Relaxed crystal structures

NbMn4P2 (P42/mnm), relaxed in r2SCAN:
{"group": "P4_2/mnm", "cell": {"a": 6.813, "c": 3.746}, "sites": [["Nb", "2a", 0, 0, 0], ["Mn", "8i", 0.1546, 0.5919, 0], ["P", "4f", 0.2872, 0.2872, 0]]}

NbMn4Si2 (P42/mnm), relaxed in r2SCAN:
{"group": "P4_2/mnm", "cell": {"a": 6.985, "c": 3.845}, "sites": [["Nb", "2a", 0, 0, 0], ["Mn", "8i", 0.1485, 0.5999, 0], ["Si", "4f", 0.2944, 0.2944, 0]]}

NbMn4Rh3 (P-6m2), relaxed in r2SCAN:
{"group": "P-6m2", "cell": {"a": 5.597, "c": 4.269}, "sites": [["Nb", "1a", 0, 0, 0], ["Rh", "3j", 0.4999, 0.5001, 0], ["Mn", "3k", 0.169, 0.831, 0.5], ["Mn", "1f", "2/3", "1/3", 0.5]]}

NbMn2Rh3 (P-6m2), relaxed in r2SCAN:
{"group": "P-6m2", "cell": {"a": 2.808, "c": 12.824}, "sites": [["Nb", "1a", 0, 0, 0], ["Rh", "2h", "1/3", "2/3", 0.1727], ["Mn", "2g", 0, 0, 0.3394], ["Rh", "1d", "1/3", "2/3", 0.5]]}

NbMn3Ir5 (R3), relaxed in r2SCAN:
{"group": "R3", "cell": {"a": 4.778, "c": 19.729}, "sites": [["Nb", "3a", 0, 0, 0], ["Ir", "3a", 0, 0, 0.3438], ["Ir", "3a", 0, 0, 0.6772], ["Mn", "9b", 0.3393, 0.002, 0.1181], ["Ir", "9b", 0.669, -0.0031, 0.2256]]}

NbMn3Ni5 (R3), relaxed in r2SCAN:
{"group": "R3", "cell": {"a": 4.531, "c": 18.738}, "sites": [["Nb", "3a", 0, 0, 0], ["Ni", "3a", 0, 0, 0.3444], ["Ni", "3a", 0, 0, 0.676], ["Mn", "9b", 0.3463, 0.0027, 0.1225], ["Ni", "9b", 0.6709, -0.0217, 0.2313]]}

NbMn3Ru5 (R3), relaxed in r2SCAN:
{"group": "R3", "cell": {"a": 4.754, "c": 19.631}, "sites": [["Nb", "3a", 0, 0, 0], ["Ru", "3a", 0, 0, 0.3394], ["Ru", "3a", 0, 0, 0.6728], ["Mn", "9b", 0.3409, 0.0026, 0.1194], ["Ru", "9b", 0.6677, -0.0118, 0.229]]}

NbMn5Ru4 (Cmmm), relaxed in r2SCAN:
{"group": "Cmmm", "cell": {"a": 3.734, "b": 19.109, "c": 3.902}, "sites": [["Nb", "2a", 0, 0, 0], ["Mn", "2c", 0.5, 0, 0.5], ["Mn", "4j", 0, 0.1082, 0.5], ["Mn", "4j", 0, 0.2986, 0.5], ["Ru", "4i", 0, 0.2017, 0], ["Ru", "4i", 0, 0.4001, 0]]}

NbMn5Ru4 (Amm2), no spin, relaxed in r2SCAN:
{"group": "Amm2", "cell": {"a": 4.136, "b": 13.313, "c": 4.569}, "sites": [["Nb", "2a", 0, 0, 0], ["Ru", "4d", 0, 0.2029, 0.0061], ["Ru", "4d", 0, 0.397, 0.0032], ["Mn", "2b", 0.5, 0, 0.381], ["Mn", "4e", 0.5, 0.1985, 0.3223], ["Mn", "4e", 0.5, 0.394, 0.3325]]}

NbMn3Os2 (C2/m), relaxed in r2SCAN:
{"group": "C2/m", "cell": {"a": 9.176, "b": 4.206, "c": 5.352, "beta": 121.88}, "sites": [["Nb", "2a", 0, 0, 0], ["Mn", "2c", 0, 0, 0.5], ["Mn", "4i", 0.3372, 0, 0.1799], ["Os", "4i", 0.3312, 0, 0.6725]]}

NbMn3Os2 (R32), no spin, relaxed in r2SCAN:
{"group": "R32", "cell": {"a": 4.666, "c": 12.518}, "sites": [["Nb", "3a", 0, 0, 0], ["Mn", "9e", 0.6937, 0, 0.5], ["Os", "6c", 0, 0, 0.3232]]}

NbMn3Os (P21), relaxed in r2SCAN:
{"group": "P2_1", "cell": {"a": 6.786, "b": 6.881, "c": 6.891, "beta": 90.17}, "sites": [["Nb", "2a", 0.1844, 0, 0.068], ["Nb", "2a", 0.3081, 0.3799, 0.5623], ["Mn", "2a", 0.051, 0.0764, 0.4645], ["Mn", "2a", 0.1372, 0.4121, 0.1936], ["Mn", "2a", 0.2043, 0.6522, 0.8598], ["Mn", "2a", 0.2862, 0.7551, 0.3826], ["Mn", "2a", 0.397, 0.9959, 0.7033], ["Mn", "2a", 0.449, 0.315, 0.96], ["Os", "2a", 0.0678, 0.2475, 0.8145], ["Os", "2a", 0.4378, 0.13, 0.3124]]}

NbMn6Os3 (R32), relaxed in r2SCAN:
{"group": "R32", "cell": {"a": 9.472, "c": 11.917}, "sites": [["Nb", "6c", 0, 0, 0.308], ["Os", "18f", 0.1204, 0.7507, 0.9346], ["Mn", "18f", 0.8605, 0.8004, 0.8874], ["Mn", "9d", 0.4195, 0, 0], ["Mn", "9e", 0.8237, 0, 0.5]]}
